Relaxed crystal structures

KCrUO6 (P21/c), relaxed in r2SCAN+U:
{"group": "P2_1/c", "cell": {"a": 6.632, "b": 8.313, "c": 10.479, "beta": 103.58}, "sites": [["K", "4e", 0.037, 0.2235, 0.3438], ["Cr", "4e", 0.378, 0.642, 0.9478], ["U", "4e", 0.4852, 0.0207, 0.1776], ["O", "4e", 0.1403, 0.6295, 0.9461], ["O", "4e", 0.2117, 0.0667, 0.1292], ["O", "4e", 0.2412, 0.0251, 0.768], ["O", "4e", 0.4078, 0.709, 0.7876], ["O", "4e", 0.4543, 0.0624, 0.3968], ["O", "4e", 0.4658, 0.6587, 0.5074]]}

AgUVO6 (P21/c), relaxed in r2SCAN+U:
{"group": "P2_1/c", "cell": {"a": 6.057, "b": 8.315, "c": 10.457, "beta": 95.89}, "sites": [["Ag", "4e", 0.0258, 0.2149, 0.3226], ["V", "4e", 0.3677, 0.6494, 0.9613], ["U", "4e", 0.4881, 0.0197, 0.1837], ["O", "4e", 0.1147, 0.6398, 0.9954], ["O", "4e", 0.2041, 0.0866, 0.1542], ["O", "4e", 0.2269, 0.0489, 0.7822], ["O", "4e", 0.3733, 0.71, 0.7922], ["O", "4e", 0.4482, 0.0617, 0.399], ["O", "4e", 0.4537, 0.6527, 0.5089]]}

CsUNbO6 (P21/c), relaxed in r2SCAN+U:
{"group": "P2_1/c", "cell": {"a": 7.571, "b": 8.731, "c": 10.723, "beta": 104.74}, "sites": [["Cs", "4e", 0.0378, 0.2259, 0.3585], ["Nb", "4e", 0.3863, 0.6503, 0.9443], ["U", "4e", 0.4875, 0.0178, 0.1785], ["O", "4e", 0.1508, 0.6324, 0.9284], ["O", "4e", 0.2474, 0.0606, 0.1262], ["O", "4e", 0.2723, 0.0229, 0.7675], ["O", "4e", 0.4244, 0.7128, 0.7796], ["O", "4e", 0.4661, 0.0584, 0.3897], ["O", "4e", 0.4642, 0.6475, 0.5052]]}

LiUNbO6 (P21/c), relaxed in r2SCAN+U:
{"group": "P2_1/c", "cell": {"a": 10.251, "b": 6.441, "c": 7.557, "beta": 100.81}, "sites": [["Li", "4e", 0.4986, 0.5002, 0.1826], ["Nb", "4e", 0.226, 0.7493, 0.1809], ["U", "4e", 0.1931, 0.3017, 0.9214], ["O", "4e", 0.0132, 0.2824, 0.8754], ["O", "4e", 0.3745, 0.3379, 0.9669], ["O", "4e", 0.4032, 0.752, 0.2251], ["O", "4e", 0.2041, 0.4482, 0.2145], ["O", "4e", 0.1967, 0.0471, 0.1324], ["O", "4e", 0.1898, 0.6752, 0.9214]]}

KPaUO6 (P4/nmm), relaxed in r2SCAN+U:
{"group": "P4/nmm", "origin": 2, "cell": {"a": 6.006, "c": 8.529}, "sites": [["K", "2a", 0.75, 0.25, 0], ["Pa", "2c", 0.25, 0.25, 0.26], ["U", "2c", 0.25, 0.25, 0.7519], ["O", "2c", 0.25, 0.25, 0.5161], ["O", "2c", 0.25, 0.25, 0.9919], ["O", "8j", 0.0016, 0.0016, 0.765]]}

BaPaUO6 (P4/nmm), relaxed in r2SCAN+U:
{"group": "P4/nmm", "origin": 2, "cell": {"a": 6.096, "c": 8.672}, "sites": [["Ba", "2a", 0.75, 0.25, 0], ["Pa", "2c", 0.25, 0.25, 0.2615], ["U", "2c", 0.25, 0.25, 0.7468], ["O", "2c", 0.25, 0.25, 0.5056], ["O", "2c", 0.25, 0.25, 0.9988], ["O", "8j", 0.0003, 0.0003, 0.2223]]}

BaUTiO6 (P21/c), relaxed in r2SCAN+U:
{"group": "P2_1/c", "cell": {"a": 6.473, "b": 8.633, "c": 10.261, "beta": 103.46}, "sites": [["Ba", "4e", 0.038, 0.2344, 0.3423], ["Ti", "4e", 0.3856, 0.6519, 0.9512], ["U", "4e", 0.4764, 0.0176, 0.178], ["O", "4e", 0.1199, 0.6626, 0.9474], ["O", "4e", 0.1859, 0.0407, 0.1264], ["O", "4e", 0.2329, 0.0089, 0.7634], ["O", "4e", 0.4177, 0.7151, 0.7776], ["O", "4e", 0.4255, 0.0609, 0.3877], ["O", "4e", 0.5106, 0.651, 0.5136]]}

RaPaUO6 (P4/nmm), relaxed in r2SCAN+U:
{"group": "P4/nmm", "origin": 2, "cell": {"a": 6.124, "c": 8.731}, "sites": [["Ra", "2a", 0.75, 0.25, 0], ["Pa", "2c", 0.25, 0.25, 0.2636], ["U", "2c", 0.25, 0.25, 0.7444], ["O", "2c", 0.25, 0.25, 0.5054], ["O", "2c", 0.25, 0.25, 0.9981], ["O", "8j", 0.0003, 0.0003, 0.2288]]}

BaPaUO6 (P4/nmm), relaxed in r2SCAN:
{"group": "P4/nmm", "origin": 2, "cell": {"a": 6.093, "c": 8.669}, "sites": [["Ba", "2a", 0.75, 0.25, 0], ["Pa", "2c", 0.25, 0.25, 0.2621], ["U", "2c", 0.25, 0.25, 0.7474], ["O", "2c", 0.25, 0.25, 0.5065], ["O", "2c", 0.25, 0.25, 0.9985], ["O", "8j", 0.0004, 0.0004, 0.2224]]}

BaPaUO6 (P42/mmc), relaxed in r2SCAN+U:
{"group": "P4_2/mmc", "cell": {"a": 6.124, "c": 8.645}, "sites": [["Ba", "2e", 0, 0, 0.25], ["Pa", "2c", 0, 0.5, 0], ["U", "2d", 0, 0.5, 0.5], ["O", "4i", 0, 0.5, 0.2517], ["O", "8q", 0.2308, 0.2292, 0]]}

BaPaUO6 (P212121), relaxed in r2SCAN+U:
{"group": "P2_12_12_1", "cell": {"a": 12.212, "b": 8.291, "c": 6.098}, "sites": [["Ba", "4a", 0.0393, 0.2486, 0.7882], ["U", "4a", 0.142, 0.9981, 0.2978], ["Pa", "4a", 0.1416, 0.5022, 0.298], ["O", "4a", 0.9835, 0.0318, 0.4615], ["O", "4a", 0.9803, 0.4676, 0.4613], ["O", "4a", 0.2132, 0.0529, 0.6135], ["O", "4a", 0.2088, 0.4475, 0.6203], ["O", "4a", 0.1432, 0.2493, 0.2043], ["O", "4a", 0.8747, 0.2511, 0.1067]]}
